Relaxed crystal structures

WMo2Se2S4 (P3m1), relaxed in r2SCAN+D4:
{"group": "P3m1", "cell": {"a": 3.219, "c": 19.057}, "sites": [["W", "1a", 0, 0, 0], ["Se", "1b", "1/3", "2/3", 0.0889], ["Se", "1b", "1/3", "2/3", 0.9111], ["Mo", "1b", "1/3", "2/3", 0.3391], ["S", "1c", "2/3", "1/3", 0.2583], ["S", "1c", "2/3", "1/3", 0.4198], ["Mo", "1c", "2/3", "1/3", 0.6632], ["S", "1a", 0, 0, 0.5825], ["S", "1a", 0, 0, 0.744]]}

WMo2Se6 (P-6m2), relaxed in r2SCAN+D4:
{"group": "P-6m2", "cell": {"a": 3.304, "c": 21.605}, "sites": [["W", "1a", 0, 0, 0], ["Mo", "2g", 0, 0, 0.3334], ["Se", "2h", "1/3", "2/3", 0.077], ["Se", "2h", "1/3", "2/3", 0.2568], ["Se", "2h", "1/3", "2/3", 0.4101]]}

W2Mo3Se2S8 (P3m1), relaxed in r2SCAN+D4:
{"group": "P3m1", "cell": {"a": 3.2, "c": 31.602}, "sites": [["W", "1a", 0, 0, 0], ["Se", "1b", "1/3", "2/3", 0.0538], ["Se", "1b", "1/3", "2/3", 0.9462], ["S", "1a", 0, 0, 0.1549], ["Mo", "1c", "2/3", "1/3", 0.2038], ["S", "1a", 0, 0, 0.2526], ["S", "1b", "1/3", "2/3", 0.3536], ["W", "1c", "2/3", "1/3", 0.4026], ["S", "1b", "1/3", "2/3", 0.4517], ["S", "1c", "2/3", "1/3", 0.5505], ["Mo", "1a", 0, 0, 0.5994], ["S", "1c", "2/3", "1/3", 0.6483], ["S", "1a", 0, 0, 0.7473], ["Mo", "1c", "2/3", "1/3", 0.7962], ["S", "1a", 0, 0, 0.8451]]}

WMo2S6 (Cm), relaxed in r2SCAN+D4:
{"group": "Cm", "cell": {"a": 5.502, "b": 9.529, "c": 6.5, "beta": 106.39}, "sites": [["W", "2a", 0, 0, 0], ["Mo", "4b", 0, 0.3333, 0.0001], ["S", "2a", 0.4156, 0, 0.2493], ["S", "4b", 0.4169, 0.3338, 0.2493], ["S", "2a", 0.2494, 0, 0.7509], ["S", "4b", 0.2507, 0.3338, 0.7509]]}
